Relaxed point defects in Cu2CdIn2Se5 (Cm)

Each is one defect in a periodic cell, named by the atoms that it adds and removes. Nearby atoms may have rearranged, and its site needn't be the most stable one. Unless it was free, the lattice is the bulk crystal's, which may come from another functional.

Se in place of one In atom (Cd5Cu10In9Se26, charge +1), loosely relaxed in r2SCAN+rVV10:
50
Lattice="-1.5694 8.2794 5.6089 9.2028 2.0698 5.6124 3.1388 4.1397 -11.2177" pbc="T T T"
In 4.223 6.238 -7.792
Se 1.972 10.345 -6.717
In 8.199 6.217 -6.625
Se 5.787 6.204 -5.672
Cu 1.561 4.16 -5.583
Cu 1.583 8.281 -5.613
Cu 1.617 12.405 -5.554
Se 10.072 6.173 -4.841
Cu 5.386 4.142 -4.498
Cu 5.38 8.25 -4.446
Se 3.105 4.138 -3.738
Se 3.095 8.269 -3.709
Se 3.135 12.419 -3.675
Cd 9.561 8.256 -3.29
Se 6.928 4.137 -2.614
Se 6.958 8.258 -2.614
Se 7.008 12.427 -2.598
In 2.657 2.052 -2.218
In 2.639 6.188 -2.178
In 2.656 10.336 -2.16
Se 11.058 8.279 -1.163
In 6.605 6.2 -1.012
In 6.631 10.337 -1.033
Se 4.188 2.07 -0.061
Se 4.193 6.203 -0.051
Se 4.227 10.347 -0.05
Se 8.457 6.215 0.78
Se 8.483 10.373 0.766
Cu 3.761 4.122 1.129
Cu 3.738 8.287 1.122
Se 1.478 4.117 1.778
Se 1.468 8.285 1.783
Cd 7.934 8.294 2.311
Cd 7.924 4.17 2.351
Cd 7.96 12.413 2.363
Se 5.317 4.158 3.008
Se 5.318 8.288 2.99
Se 1.108 6.173 3.51
Se 9.494 4.101 4.439
Se 9.458 8.266 4.422
Se 9.491 12.447 4.466
In 4.977 6.233 4.603
In 5.041 10.356 4.596
Cu 9.174 6.172 5.565
Cu 9.176 10.362 5.561
Se 2.625 6.214 5.742
Se 6.874 6.193 6.363
Se 6.886 10.37 6.407
Cu 2.281 8.316 6.785
Cd 6.475 8.268 7.936

Cu in place of one Se atom (Cd5Cu11In10Se24, charge +1), relaxed in r2SCAN+rVV10:
50
Lattice="-1.5694 8.2794 5.6089 9.2028 2.0698 5.6124 3.1388 4.1397 -11.2177" pbc="T T T"
In 4.266 6.24 -7.857
In 8.206 6.195 -6.744
Se 5.817 6.158 -5.718
Cu 1.572 4.115 -5.594
Se 10.067 6.109 -4.91
Cu 5.427 8.245 -4.557
Cu 5.413 4.111 -4.515
Se 3.127 4.134 -3.762
Se 3.146 8.314 -3.783
Se 3.198 12.386 -3.759
Cd 9.557 8.263 -3.393
Se 6.957 8.24 -2.689
Se 7.082 12.407 -2.701
Se 6.924 4.097 -2.602
In 2.703 2.059 -2.21
In 2.64 6.202 -2.23
In 2.635 10.349 -2.177
Se 11.079 8.193 -1.273
In 6.623 10.34 -1.133
In 6.612 6.204 -1.048
Cu 10.886 12.408 -0.594
Se 4.195 6.23 -0.098
Se 4.238 10.323 -0.091
Se 4.198 2.122 -0.029
Cu 0.001 4.184 0.022
Cu 0.013 8.269 0.08
Cu 0 0.282 0.186
Cu 10.728 10.029 0.155
Se 8.466 10.398 0.716
Se 8.467 6.229 0.75
Cu 3.75 4.2 1.139
Cu 3.807 8.264 1.127
Se 1.463 4.236 1.921
Se 1.527 8.211 1.946
Cd 7.946 4.153 2.305
Cd 7.97 8.291 2.321
Cd 7.945 12.406 2.391
Se 5.346 4.192 2.98
Se 5.365 8.312 2.994
In 0.672 6.231 3.529
Se 9.511 4.213 4.397
Se 9.489 8.314 4.433
Se 9.49 12.381 4.469
In 4.985 6.257 4.593
In 5.065 10.328 4.663
Se 2.55 6.183 5.482
Se 6.879 6.266 6.388
Se 6.917 10.289 6.479
Cu 2.349 8.264 6.648
Cd 6.673 8.241 8.204

Cu in place of one Se atom (Cd5Cu11In10Se24, charge -1), relaxed in r2SCAN+rVV10:
50
Lattice="-1.5694 8.2794 5.6089 9.2028 2.0698 5.6124 3.1388 4.1397 -11.2177" pbc="T T T"
In 4.332 6.229 -7.676
In 8.588 6.076 -6.961
Se 1.929 6.205 -6.727
Se 6.079 6.123 -5.755
Cu 1.632 4.121 -5.58
Cu 1.61 12.415 -5.54
Se 10.082 6.283 -4.792
Cu 5.444 4.126 -4.555
Cu 5.41 8.099 -4.471
Se 3.166 4.121 -3.71
Se 3.109 8.247 -3.747
Se 3.096 12.398 -3.624
Cd 9.574 8.339 -3.232
Cu 6.56 12.444 -2.96
Se 6.951 4.108 -2.602
Se 6.976 8.113 -2.64
In 2.663 6.197 -2.18
In 2.666 2.093 -2.118
In 2.706 10.27 -2.093
In 6.503 10.471 -1.442
Se 11.017 12.412 -1.118
In 6.65 6.17 -0.993
Se 4.216 6.162 -0.039
Cu 0.032 8.274 -0.013
Se 4.242 10.254 0.006
Se 4.259 2.027 0.062
Cu 10.673 10.344 0.068
Se 8.312 10.364 0.615
Se 8.52 6.268 0.79
Cu 3.832 4.136 1.234
Cu 3.793 8.208 1.182
Se 1.52 4.119 1.886
Se 1.5 8.293 1.921
Cd 8.004 12.397 2.245
Cd 8.009 4.218 2.345
Cd 7.964 8.393 2.296
Se 5.43 4.327 3.046
Se 5.36 8.304 3.041
In 1.01 6.19 3.394
Se 9.479 8.26 4.443
Se 9.487 12.409 4.412
Se 9.489 4.166 4.511
In 5.104 10.368 4.627
In 5.094 6.288 4.704
Se 2.611 6.072 5.524
Cu 9.085 6.231 5.694
Cu 1.939 8.167 6.344
Se 6.94 10.378 6.431
Se 6.809 6.449 6.622
Cd 6.023 8.595 8.234

Cu in place of one Se atom (Cd5Cu11In10Se24, charge -3), relaxed in r2SCAN+rVV10:
50
Lattice="-1.5694 8.2794 5.6089 9.2028 2.0698 5.6124 3.1388 4.1397 -11.2177" pbc="T T T"
In 4.133 6.135 -7.949
In 8.167 6.211 -6.73
Se 5.695 6.056 -5.825
Cu 1.575 4.073 -5.627
Cu 5.999 10.318 -5.121
Cu 4.936 8.161 -5.018
Se 9.979 6.237 -4.849
Cu 5.459 4.097 -4.38
Se 3.109 12.307 -3.836
Se 3.121 4.069 -3.746
Se 2.941 8.165 -3.741
Cd 9.459 8.475 -3.493
Se 6.8 8.756 -3.514
Se 6.924 4.483 -2.493
Se 6.924 12.288 -2.512
In 2.682 1.933 -2.246
In 2.661 10.283 -2.201
In 2.712 6.107 -2.121
Se 10.953 8.182 -1.301
Se 10.989 12.379 -1.238
Se 0.367 2.05 -1.108
Se 0.347 6.249 -1.132
In 6.562 9.732 -1.038
In 6.602 6.843 -0.789
Se 4.289 2.097 -0.126
Se 4.166 10.306 -0.056
Cu 10.713 10.283 -0.116
Cu 0.233 4.161 0.022
Se 4.16 6.106 0.033
Cu 10.693 14.417 -0.046
Cu 0.085 8.246 0.206
Se 8.421 10.429 0.709
Se 8.557 6.134 0.918
Cu 3.866 4.026 1.247
Cu 3.728 8.221 1.158
Se 1.589 4.152 1.993
Se 1.53 8.009 2.126
Cd 8.14 8.339 2.294
Cd 7.889 12.457 2.344
Cd 7.905 4.131 2.472
Se 5.506 8.5 2.848
Se 5.342 4.277 3.137
In 1.274 5.894 4.134
Se 9.491 12.325 4.444
In 5.15 10.535 4.479
In 4.88 6.648 4.752
Se 7.112 6.32 6.231
Se 6.889 10.403 6.411
Cu 2.288 8.554 6.92
Cd 6.356 8.225 7.861

Cu in place of one Se atom (Cd5Cu11In10Se24, charge -2, atomic moments summing to 0.6 μB), relaxed in r2SCAN+rVV10:
50
Lattice="-1.5694 8.2794 5.6089 9.2028 2.0698 5.6124 3.1388 4.1397 -11.2177" pbc="T T T"
In 4.302 6.22 -7.66
In 8.446 5.942 -6.877
Se 1.89 6.235 -6.718
Se 5.928 6.178 -5.65
Cu 1.616 4.151 -5.559
Cu 1.59 12.402 -5.551
Se 10.068 6.278 -4.778
Cu 5.416 4.109 -4.536
Cu 5.382 8.173 -4.414
Se 3.144 4.118 -3.686
Se 3.077 8.284 -3.723
Se 3.081 12.407 -3.635
Cd 9.532 8.329 -3.229
Cu 6.71 12.517 -3.091
Se 6.946 4.102 -2.6
Se 6.946 8.207 -2.588
In 2.675 6.211 -2.179
In 2.693 2.064 -2.11
In 2.695 10.306 -2.076
In 6.453 10.664 -1.451
Se 11.01 12.424 -1.169
In 6.661 6.195 -1.024
Se 4.234 6.126 -0.045
Cu 0.093 8.275 -0.018
Se 4.212 10.244 0.028
Se 4.274 2.009 0.083
Cu 10.66 10.39 0.07
Se 8.292 10.39 0.613
Se 8.494 6.256 0.808
Cu 3.817 8.168 1.169
Cu 3.865 4.122 1.27
Se 1.541 4.092 1.882
Se 1.536 8.261 1.926
Cd 7.963 8.408 2.278
Cd 8.012 12.406 2.263
Cd 7.972 4.186 2.358
Se 5.366 8.295 3.045
Se 5.425 4.253 3.1
In 1.019 6.157 3.396
Se 9.492 8.265 4.424
Se 9.483 12.433 4.438
Se 9.509 4.141 4.489
In 5.12 10.358 4.646
In 5.111 6.255 4.695
Se 2.618 6.079 5.51
Cu 9.159 6.21 5.651
Cu 1.943 8.151 6.361
Se 7.008 10.424 6.385
Se 6.913 6.342 6.53
Cd 6.089 8.51 8.06

Cu in place of one In atom (Cd5Cu11In9Se25, charge -2), relaxed in r2SCAN+rVV10:
50
Lattice="-1.5694 8.2794 5.6089 9.2028 2.0698 5.6124 3.1388 4.1397 -11.2177" pbc="T T T"
In 4.236 6.233 -7.791
In 8.21 6.312 -6.687
Se 5.796 6.207 -5.661
Cu 12.336 6.205 -5.593
Cu 1.577 8.288 -5.606
Se 10.021 6.221 -4.816
Cu 5.394 4.128 -4.497
Cu 5.402 8.334 -4.519
Se 3.101 4.13 -3.72
Se 3.115 8.288 -3.732
Se 3.117 12.428 -3.729
Cd 9.579 8.406 -3.341
Se 6.928 4.119 -2.592
Se 6.942 8.279 -2.609
Se 6.954 12.448 -2.614
In 2.654 2.041 -2.167
In 2.638 6.217 -2.185
In 2.659 10.361 -2.188
Se 11.055 8.272 -1.171
Se 11.071 12.421 -1.179
In 6.626 6.211 -1.005
In 6.632 10.379 -1.038
Se 4.203 6.202 -0.058
Se 4.219 10.319 -0.053
Se 4.215 2.066 -0.04
Cu 10.763 6.208 0.023
Se 8.461 6.208 0.815
Se 8.46 10.328 0.799
Cu 3.846 4.132 1.193
Cu 3.827 8.257 1.189
Se 1.523 4.16 1.881
Se 1.518 8.251 1.897
Cd 7.961 12.427 2.337
Cd 7.852 4.132 2.393
Cd 7.836 8.274 2.39
Se 5.321 4.29 3.087
Se 5.306 8.139 3.087
In 1.18 6.196 3.547
Se 9.475 8.248 4.443
Se 9.485 4.156 4.459
Cu 5.026 6.221 4.548
Se 9.492 12.397 4.46
In 5.054 10.237 4.557
Se 2.826 6.202 5.518
Cu 9.185 10.311 5.635
Cu 9.091 6.21 5.686
Se 6.744 6.219 6.224
Se 6.874 10.373 6.405
Cu 2.271 8.218 6.689
Cd 6.457 8.186 7.874

Cu in place of one In atom (Cd5Cu11In9Se25, charge -1, atomic moments summing to 0.9 μB), relaxed in r2SCAN+rVV10:
50
Lattice="-1.5694 8.2794 5.6089 9.2028 2.0698 5.6124 3.1388 4.1397 -11.2177" pbc="T T T"
In 4.234 6.223 -7.799
In 8.206 6.288 -6.68
Se 5.79 6.198 -5.669
Cu 1.581 8.287 -5.608
Se 10.024 6.209 -4.819
Cu 5.393 4.123 -4.498
Cu 5.406 8.329 -4.531
Se 3.102 4.146 -3.724
Se 3.118 8.289 -3.738
Se 3.116 12.41 -3.734
Cd 9.568 8.388 -3.352
Se 6.924 4.124 -2.599
Se 6.942 8.283 -2.621
Se 6.954 12.436 -2.621
In 2.651 2.065 -2.17
In 2.639 6.225 -2.18
In 2.659 10.352 -2.178
Se 11.05 8.276 -1.176
Se 11.056 12.415 -1.185
In 6.629 6.215 -1.012
In 6.635 10.371 -1.032
Se 4.216 2.072 -0.033
Se 4.21 6.212 -0.049
Cu 10.764 6.212 0.02
Se 4.223 10.31 -0.043
Cu 10.765 14.479 0.014
Se 8.46 6.216 0.811
Se 8.465 10.324 0.802
Cu 3.859 4.138 1.196
Cu 3.848 8.257 1.219
Se 1.534 4.158 1.877
Se 1.526 8.271 1.891
Cd 7.959 12.42 2.343
Cd 7.857 4.146 2.391
Cd 7.836 8.274 2.392
Se 5.317 4.283 3.105
Se 5.309 8.136 3.126
In 1.151 6.212 3.515
Se 9.477 8.249 4.448
Se 9.487 4.15 4.461
Se 9.492 12.4 4.469
Cu 5.019 6.2 4.583
In 5.055 10.264 4.561
Se 2.795 6.201 5.496
Cu 9.187 10.31 5.634
Cu 9.105 6.204 5.69
Se 6.767 6.215 6.215
Se 6.874 10.387 6.404
Cu 2.27 8.217 6.686
Cd 6.444 8.205 7.858

Cd in place of one Se atom (Cd6Cu10In10Se24, charge +2), relaxed in r2SCAN+rVV10:
50
Lattice="-1.5694 8.2794 5.6089 9.2028 2.0698 5.6124 3.1388 4.1397 -11.2177" pbc="T T T"
Cu 3.076 4.549 -10.896
In 4.278 6.248 -7.812
In 8.189 6.232 -6.705
Se 5.807 6.168 -5.681
Cu 1.572 4.134 -5.569
Se 10.023 6.123 -4.858
Cu 5.395 4.117 -4.507
Cu 5.405 8.235 -4.527
Se 3.124 4.144 -3.747
Se 3.144 8.308 -3.737
Se 3.175 12.392 -3.713
Cd 9.518 8.269 -3.331
Se 6.937 8.248 -2.662
Se 6.958 12.413 -2.658
Se 6.913 4.125 -2.616
In 2.718 2.079 -2.197
In 2.66 6.19 -2.195
In 2.638 10.342 -2.138
Se 11.084 8.196 -1.257
In 6.615 10.317 -1.087
In 6.62 6.201 -1.029
Cd 10.84 12.411 -0.678
Se 4.211 6.227 -0.077
Se 4.236 10.334 -0.06
Se 4.217 2.079 -0.034
Cu 0.052 4.163 -0.036
Cu 0.046 8.275 0.03
Cu 10.692 9.902 0.283
Se 8.473 6.235 0.761
Se 8.448 10.399 0.761
Cu 3.808 4.166 1.094
Cu 3.834 8.269 1.117
Se 1.521 4.171 1.854
Se 1.555 8.275 1.89
Cd 7.937 4.171 2.308
Cd 7.97 8.27 2.343
Cd 7.931 12.407 2.432
Se 5.35 4.174 2.965
Se 5.371 8.308 2.995
In 0.991 6.226 3.402
Se 9.517 4.179 4.38
Se 9.503 8.31 4.436
Se 9.493 12.414 4.485
In 5.029 6.238 4.563
In 5.063 10.356 4.616
Se 2.606 6.163 5.513
Se 6.935 6.182 6.341
Se 6.948 10.364 6.409
Cu 2.289 8.244 6.64
Cd 6.364 8.256 7.821

Cd in place of one Se atom (Cd6Cu10In10Se24, charge -2), relaxed in r2SCAN+rVV10:
50
Lattice="-1.5694 8.2794 5.6089 9.2028 2.0698 5.6124 3.1388 4.1397 -11.2177" pbc="T T T"
In 4.242 6.24 -7.638
In 8.195 5.832 -6.738
Se 5.764 6.26 -5.549
Cu 1.554 12.378 -5.549
Se 10.027 6.249 -4.788
Cu 5.391 4.141 -4.49
Cu 5.37 8.28 -4.318
Se 3.106 4.171 -3.701
Se 3.053 8.327 -3.689
Se 3.052 12.434 -3.625
Cd 9.479 8.28 -3.231
Se 6.944 4.103 -2.593
Se 6.925 8.273 -2.505
In 2.663 2.073 -2.229
In 2.691 6.24 -2.149
In 2.696 10.343 -2.052
Se 0.328 2.006 -1.173
In 6.469 10.729 -1.235
Se 11.016 12.418 -1.186
Se 11.029 8.327 -1.113
In 6.672 6.197 -1.029
Se 4.209 2.082 -0.049
Cu 0.112 4.082 -0.042
Se 4.252 6.139 -0.027
Cu 0.147 8.303 -0.044
Cu 10.753 6.267 0.067
Se 4.166 10.271 0.085
Cu 10.67 10.4 0.076
Se 8.337 10.382 0.718
Se 8.454 6.214 0.853
Cu 3.866 8.17 1.198
Cu 3.864 4.128 1.261
Se 1.547 4.087 1.892
Se 1.564 8.234 1.902
Cd 7.977 8.365 2.316
Cd 8.016 12.43 2.316
Cd 7.87 4.144 2.41
Se 5.338 4.154 3.142
Se 5.385 8.289 3.077
In 1.045 6.153 3.413
Se 9.514 8.265 4.451
Se 9.499 12.483 4.466
In 5.105 6.221 4.676
In 5.111 10.353 4.66
Se 2.608 6.136 5.543
Cu 1.807 8.248 6.221
Se 7.058 10.515 6.33
Se 7.046 6.127 6.37
Cd 6.499 8.342 7.768
Cd 3.857 8.297 7.859

Cd in place of one Se atom (Cd6Cu10In10Se24, charge -4), relaxed in r2SCAN+rVV10:
50
Lattice="-1.5694 8.2794 5.6089 9.2028 2.0698 5.6124 3.1388 4.1397 -11.2177" pbc="T T T"
Se 4.92 4.588 -9.133
In 4.3 6.648 -7.758
In 8.217 6.167 -6.776
Se 5.856 6.298 -5.667
Cd 1.816 10.454 -5.505
Se 10.176 6.064 -4.997
Cu 5.366 4.084 -4.816
Cu 5.403 8.388 -4.477
Se 3.091 7.956 -3.956
Se 3.131 4.068 -3.822
Cd 9.579 8.143 -3.451
Se 6.878 4.181 -2.915
In 2.329 10.395 -2.723
Se 7.142 12.361 -2.667
Se 6.989 8.26 -2.64
Cd 9.94 11.568 -2.329
In 2.787 2.087 -2.154
In 2.681 6.095 -2.236
Se 11.085 8.035 -1.32
In 6.64 6.085 -1.179
In 6.493 10.37 -1.105
Se 4.028 10.294 -0.403
Cu 10.521 10.025 -0.181
Se 4.243 2.256 -0.054
Se 4.262 6.25 -0.114
Cu 10.72 6.057 0.022
Cu 0.011 4.281 0.094
Cu -0.062 8.239 0.25
Cu 0.176 0.661 0.352
Se 8.392 6.036 0.761
Se 8.259 10.143 0.802
Cu 4.014 8.359 1.091
Cu 3.665 4.252 1.202
Se 1.744 8.409 1.855
Se 1.407 4.617 2.014
Cd 8.053 3.775 2.224
Cd 7.92 12.334 2.312
Cd 7.855 8.058 2.396
Se 5.404 4.173 2.951
Se 5.356 8.368 3.123
In 0.536 6.796 3.634
Se 9.535 4.398 4.348
Se 9.515 8.349 4.403
Se 9.373 12.247 4.471
In 5.003 6.249 4.605
In 5.499 10.598 5.016
Se 2.624 6.295 5.555
Se 6.891 6.169 6.392
Cu 2.414 8.433 6.692
Se 7.262 9.647 7.208

Cd in place of one Se atom (Cd6Cu10In10Se24, charge -1, atomic moments summing to 0.6 μB), relaxed in r2SCAN+rVV10:
50
Lattice="-1.5694 8.2794 5.6089 9.2028 2.0698 5.6124 3.1388 4.1397 -11.2177" pbc="T T T"
In 4.266 6.237 -7.664
In 8.307 6.102 -6.808
Cu 1.584 4.155 -5.568
Se 5.86 6.202 -5.621
Cu 1.57 12.398 -5.546
Se 10.042 6.252 -4.801
Cu 5.396 4.123 -4.508
Cu 5.362 8.2 -4.384
Se 3.121 4.148 -3.711
Se 3.066 8.298 -3.71
Se 3.061 12.423 -3.627
Cd 9.524 8.271 -3.215
Cd 6.876 12.437 -3.138
Se 6.938 4.11 -2.604
Se 6.945 8.138 -2.58
In 2.655 2.086 -2.186
In 2.677 6.221 -2.169
In 2.693 10.318 -2.075
In 6.51 10.467 -1.28
Se 11.068 8.303 -1.103
Se 11.036 12.416 -1.138
In 6.648 6.155 -0.985
Se 4.224 2.072 -0.005
Cu 0.034 4.118 0.004
Se 4.22 6.164 -0.036
Cu 0.099 8.284 -0.03
Se 4.197 10.268 0.043
Cu 10.67 10.372 0.077
Se 8.336 10.36 0.701
Se 8.486 6.234 0.827
Cu 3.835 4.141 1.228
Cu 3.813 8.197 1.184
Se 1.537 4.108 1.898
Se 1.525 8.259 1.92
Cd 7.971 8.357 2.323
Cd 7.994 12.414 2.292
Cd 7.932 4.19 2.399
Se 5.365 8.315 3.044
Se 5.375 4.3 3.07
In 1.053 6.172 3.424
Se 9.504 8.263 4.449
Se 9.49 12.442 4.443
Se 9.515 4.114 4.479
In 5.092 10.37 4.627
In 5.09 6.292 4.68
Se 2.622 6.121 5.568
Cu 1.848 8.232 6.258
Se 7.002 10.491 6.348
Se 6.965 6.204 6.441
Cd 6.482 8.404 7.875

Cd in place of one In atom (Cd6Cu10In9Se25, charge -1), loosely relaxed in r2SCAN+rVV10:
50
Lattice="-1.5694 8.2794 5.6089 9.2028 2.0698 5.6124 3.1388 4.1397 -11.2177" pbc="T T T"
In 4.221 6.229 -7.775
In 8.193 6.24 -6.649
Se 5.784 6.211 -5.65
Cu 1.567 4.135 -5.585
Cu 1.576 8.288 -5.606
Se 10.025 6.22 -4.818
Cu 5.387 4.133 -4.497
Cu 5.364 8.281 -4.457
Se 3.103 4.132 -3.723
Se 3.081 8.278 -3.716
Se 3.091 12.442 -3.718
Cd 9.552 8.324 -3.269
Se 6.927 4.152 -2.608
Se 6.933 8.277 -2.597
Se 6.927 12.424 -2.616
In 2.656 2.046 -2.194
In 2.642 6.203 -2.182
In 2.641 10.365 -2.195
Se 11.053 12.423 -1.159
Se 11.058 8.271 -1.14
In 6.617 6.214 -1.002
In 6.616 10.362 -1.021
Se 4.211 2.069 -0.071
Se 4.201 6.19 -0.054
Se 4.2 10.345 -0.071
Cu 0.006 4.108 0.041
Cu 0.006 8.244 -0.003
Cu 10.765 14.479 0.024
Se 8.465 6.214 0.797
Se 8.466 10.358 0.78
Cu 3.814 4.118 1.143
Cu 3.805 8.267 1.105
Se 1.54 4.148 1.902
Se 1.528 8.257 1.872
Cd 7.963 12.429 2.343
Cd 7.946 4.124 2.354
Cd 7.931 8.297 2.355
Se 5.375 4.114 2.974
Se 5.357 8.312 2.961
In 1.107 6.209 3.48
Se 9.5 4.125 4.45
Se 9.486 8.238 4.45
Se 9.484 12.405 4.461
Cd 5.039 6.218 4.6
In 5.055 10.323 4.566
Se 2.605 6.204 5.591
Se 6.925 6.213 6.414
Se 6.899 10.352 6.377
Cu 2.233 8.291 6.723
Cd 6.411 8.261 7.931

In in place of one Se atom (Cd5Cu10In11Se24, charge +1), relaxed in r2SCAN+rVV10:
50
Lattice="-1.5694 8.2794 5.6089 9.2028 2.0698 5.6124 3.1388 4.1397 -11.2177" pbc="T T T"
In 4.285 6.288 -7.855
In 8.146 6.245 -6.683
Se 5.763 6.186 -5.677
Cu 1.572 4.15 -5.594
Cu 12.193 6.581 -5.349
Se 9.946 6.18 -4.812
Cu 5.393 4.111 -4.529
Cu 5.443 8.278 -4.546
Se 3.119 4.148 -3.764
Se 3.162 8.344 -3.774
Se 3.088 12.406 -3.767
Cd 9.507 8.353 -3.32
Se 6.91 4.109 -2.626
Se 6.935 8.248 -2.634
Se 6.69 12.423 -2.621
In 2.729 2.045 -2.248
In 2.693 6.213 -2.229
In 2.633 10.364 -2.164
Se 0.349 6.213 -1.171
Se 11.089 8.248 -1.247
In 6.585 10.321 -1.067
In 6.646 6.186 -1.03
In 10.746 12.408 -0.959
Se 4.225 2.092 -0.082
Se 4.235 6.224 -0.092
Se 4.201 10.316 -0.064
Cu 0.147 4.144 0.035
Cu 0.079 8.267 0.039
Cu 10.662 9.982 0.276
Se 8.483 6.186 0.772
Se 8.391 10.339 0.805
Cu 3.835 4.164 1.081
Cu 3.832 8.249 1.115
Se 1.602 4.235 1.92
Se 1.583 8.227 1.901
Cd 7.982 4.065 2.272
Cd 7.984 8.213 2.375
Cd 7.932 12.399 2.411
Se 5.399 4.15 2.95
Se 5.393 8.281 2.974
In 1.058 6.262 3.661
Se 9.53 4.18 4.381
Se 9.487 12.406 4.477
In 5.194 6.211 4.576
In 5.083 10.322 4.6
Se 2.854 6.21 5.611
Se 7.032 6.26 6.4
Se 6.953 10.245 6.391
Cu 2.197 8.291 6.59
Cd 6.104 8.233 7.922

In in place of one Se atom (Cd5Cu10In11Se24, charge -1), loosely relaxed in r2SCAN+rVV10:
50
Lattice="-1.5694 8.2794 5.6089 9.2028 2.0698 5.6124 3.1388 4.1397 -11.2177" pbc="T T T"
In 4.232 6.247 -7.675
In 8.141 6.036 -6.72
Cu 1.56 4.172 -5.557
Se 5.747 6.262 -5.563
Cu 1.551 12.353 -5.542
Se 10.006 6.247 -4.816
Cu 5.387 4.142 -4.499
Cu 5.351 8.284 -4.327
Se 3.105 4.162 -3.708
Se 3.041 8.324 -3.705
Se 3.076 12.433 -3.638
Cd 9.497 8.273 -3.226
In 7.029 12.434 -3.102
Se 6.939 4.119 -2.612
Se 6.927 8.211 -2.531
In 2.67 2.079 -2.216
In 2.677 6.236 -2.167
In 2.675 10.341 -2.079
In 6.462 10.526 -1.172
Se 10.998 12.41 -1.205
Se 0.342 1.993 -1.146
Se 11.036 8.311 -1.111
In 6.656 6.171 -0.997
Se 4.229 2.096 -0.034
Cu 0.117 4.085 -0.045
Se 4.232 6.159 -0.043
Cu 0.131 8.303 -0.043
Se 4.146 10.27 0.068
Cu 10.676 10.397 0.059
Se 8.346 10.356 0.723
Se 8.465 6.21 0.845
Cu 3.862 4.147 1.232
Cu 3.837 8.173 1.192
Se 1.556 4.109 1.89
Se 1.547 8.246 1.908
Cd 7.976 8.34 2.33
Cd 7.998 12.424 2.295
Cd 7.913 4.156 2.424
Se 5.358 4.221 3.099
Se 5.376 8.302 3.058
In 1.043 6.169 3.419
Se 9.484 12.47 4.445
Se 9.511 8.266 4.455
In 5.109 10.373 4.626
In 5.087 6.251 4.663
Se 2.614 6.142 5.562
Se 7.033 6.109 6.342
Cu 1.926 8.265 6.324
Se 7.035 10.519 6.32
Cd 6.57 8.326 7.698

In in place of one Se atom (Cd5Cu10In11Se24, charge -3), relaxed in r2SCAN+rVV10:
50
Lattice="-1.5694 8.2794 5.6089 9.2028 2.0698 5.6124 3.1388 4.1397 -11.2177" pbc="T T T"
In 4.23 6.186 -7.682
In 8.121 5.891 -6.711
Se 1.993 10.338 -6.69
Cu 12.215 6.204 -5.622
Se 5.726 6.294 -5.549
Cu 1.569 8.322 -5.48
Se 9.958 6.268 -4.787
Cu 5.397 4.144 -4.496
Cu 5.434 8.378 -4.371
Se 3.085 4.209 -3.782
Se 2.921 12.431 -3.718
Se 3.135 8.334 -3.64
Cd 9.474 8.325 -3.255
In 6.917 12.458 -3.197
Se 6.96 4.113 -2.606
Se 6.929 8.328 -2.492
In 2.623 2.084 -2.346
In 2.696 6.231 -2.169
In 2.738 10.395 -2.066
Se 0.339 6.15 -1.137
In 6.658 6.218 -1.063
Se 11.019 8.358 -1.134
Se 0.325 10.384 -1.12
In 6.777 10.748 -1.068
Se 4.125 2.138 -0.214
Cu 0.076 4.032 -0.049
Se 4.252 6.181 -0.049
Cu 10.713 6.277 0.001
Cu 0.037 8.269 -0.036
Se 4.278 10.326 0.02
Se 8.431 6.16 0.826
Se 8.492 10.303 0.934
Cu 3.83 8.251 1.124
Cu 3.871 4.129 1.179
Se 1.557 4.013 1.84
Se 1.54 8.219 1.852
Cd 7.841 4.034 2.319
Cd 8.04 12.461 2.349
Cd 7.953 8.233 2.399
Se 5.35 8.27 3.029
Se 5.32 4.163 3.101
In 1.151 6.095 3.378
Se 9.495 4.07 4.351
In 5.054 10.337 4.623
In 5.09 6.215 4.673
Se 2.615 6.238 5.521
Se 6.961 10.319 6.345
Se 7.024 6.189 6.375
Cu 1.896 8.367 6.45
Cd 6.413 8.221 8.115

In in place of one Se atom (Cd5Cu10In11Se24, charge -2, atomic moments summing to 0.6 μB), loosely relaxed in r2SCAN+rVV10:
50
Lattice="-1.5694 8.2794 5.6089 9.2028 2.0698 5.6124 3.1388 4.1397 -11.2177" pbc="T T T"
In 4.232 6.209 -7.679
In 8.128 5.958 -6.713
Cu 12.257 6.17 -5.58
Se 5.735 6.281 -5.557
Se 9.975 6.249 -4.797
Cu 5.394 4.15 -4.491
Cu 5.4 8.334 -4.343
Se 3.095 4.186 -3.743
Se 3.093 8.335 -3.665
Se 3.003 12.433 -3.691
Cd 9.49 8.292 -3.239
In 6.97 12.455 -3.16
Se 6.953 4.118 -2.605
Se 6.935 8.267 -2.507
In 2.636 2.084 -2.286
In 2.688 6.236 -2.169
In 2.706 10.378 -2.073
Se 0.326 6.166 -1.145
Se 11.028 8.327 -1.118
In 6.629 10.642 -1.114
Se 11.074 12.396 -1.147
In 6.656 6.197 -1.028
Se 4.172 2.134 -0.15
Cu 0.101 4.06 -0.032
Se 4.243 6.179 -0.049
Cu 10.736 6.253 0.039
Cu 0.098 8.274 -0.031
Se 4.218 10.314 0.037
Cu 10.73 10.382 0.111
Se 8.445 6.182 0.838
Se 8.424 10.323 0.84
Cu 3.841 8.229 1.143
Cu 3.865 4.144 1.194
Se 1.561 4.069 1.882
Se 1.555 8.231 1.887
Cd 8.025 12.435 2.333
Cd 7.867 4.094 2.375
Cd 7.963 8.28 2.371
Se 5.358 8.286 3.043
Se 5.329 4.191 3.096
In 1.078 6.14 3.405
Se 9.512 4.067 4.414
Se 9.512 12.454 4.48
In 5.078 10.356 4.626
In 5.076 6.23 4.661
Se 2.604 6.185 5.535
Se 7.023 6.135 6.346
Se 7.007 10.425 6.326
Cu 1.928 8.324 6.377
Cd 6.5 8.272 7.866
